Relaxed surfaces of SrErAgSi3 (Fmmm)

Miller indices refer to the conventional cell with roughly a = 8.3 Å, b = 8.5 Å, c = 14.6 Å. A slab's termination, or an adsorbate's site, needn't be the most stable one. Unless it was free, the lattice is the bulk crystal's, which may come from another functional.

A (111) slab with H added as an adsorbate (4 Ag, 4 Er, 1 H, 12 Si and 4 Sr atoms), relaxed in RPBE with the first 14 atoms held:
25
Lattice="6.0106 0 0 -2.9466 7.9529 0 0 0 24.697" pbc="T T F"
Ag 2.876 3.308 6.526
Si 1.444 7.421 6.546
Sr -0.047 4.625 6.73
Er 1.521 0.489 7.219
Si 4.618 1.611 7.359
Si 2.971 5.837 7.39
Si -0.042 2.099 9.259
Si -1.567 6.299 9.25
Sr 2.974 3.379 9.644
Er 1.587 7.412 9.704
Ag -0.028 4.542 10.103
Si 1.479 0.491 10.199
Si 1.468 5.191 11.998
Ag 2.974 1.141 12.094
Sr -0.058 2.279 12.497
Er -1.607 6.237 12.479
Si 2.932 3.545 12.962
Si 1.526 7.333 12.97
Si 4.394 4.098 14.737
Si 2.966 7.768 14.859
Er 1.412 5.12 14.992
Sr 2.914 1.086 15.451
Ag -0.041 2.313 15.662
Si -1.481 6.2 15.668
H 1.437 3.187 16.321

A (111) slab with OH added as an adsorbate (4 Ag, 4 Er, 1 H, 1 O, 12 Si and 4 Sr atoms), relaxed in RPBE with the first 14 atoms held:
26
Lattice="6.0106 0 0 -2.9466 7.9529 0 0 0 24.697" pbc="T T F"
Ag 2.876 3.308 6.526
Si 1.444 7.421 6.546
Sr -0.047 4.625 6.73
Er 1.521 0.489 7.219
Si 4.618 1.611 7.359
Si 2.971 5.837 7.39
Si -0.042 2.099 9.259
Si -1.567 6.299 9.25
Sr 2.974 3.379 9.644
Er 1.587 7.412 9.704
Ag -0.028 4.542 10.103
Si 1.479 0.491 10.199
Si 1.468 5.191 11.998
Ag 2.974 1.141 12.094
Sr -0.065 2.264 12.482
Er -1.617 6.26 12.471
Si 2.904 3.532 12.989
Si 1.503 7.321 12.982
Si -1.528 4.159 14.643
Si 2.896 7.701 14.905
Er 1.428 5.036 15.074
Sr 2.732 1.176 15.491
Ag -0.335 2.174 15.63
Si -1.469 6.202 15.688
O 1.676 3.34 16.569
H 1.589 3.497 17.523

A (111) slab (4 Ag, 4 Er, 12 Si and 4 Sr atoms), relaxed in RPBE with the first 14 atoms held:
24
Lattice="6.0106 0 0 -2.9466 7.9529 0 0 0 24.697" pbc="T T F"
Ag 2.876 3.308 6.526
Si 1.444 7.421 6.546
Sr -0.047 4.625 6.73
Er 1.521 0.489 7.219
Si 4.618 1.611 7.359
Si 2.971 5.837 7.39
Si -0.042 2.099 9.259
Si -1.567 6.299 9.25
Sr 2.974 3.379 9.644
Er 1.587 7.412 9.704
Ag -0.028 4.542 10.103
Si 1.479 0.491 10.199
Si 1.468 5.191 11.998
Ag 2.974 1.141 12.094
Sr -0.03 2.303 12.55
Er -1.592 6.224 12.487
Si 2.986 3.579 12.934
Si 1.567 7.336 12.943
Si 4.331 4.067 14.838
Si 3.03 7.802 14.808
Er 1.417 5.188 14.972
Sr 2.983 1.055 15.457
Si -1.451 6.214 15.636
Ag 0.047 2.369 15.672
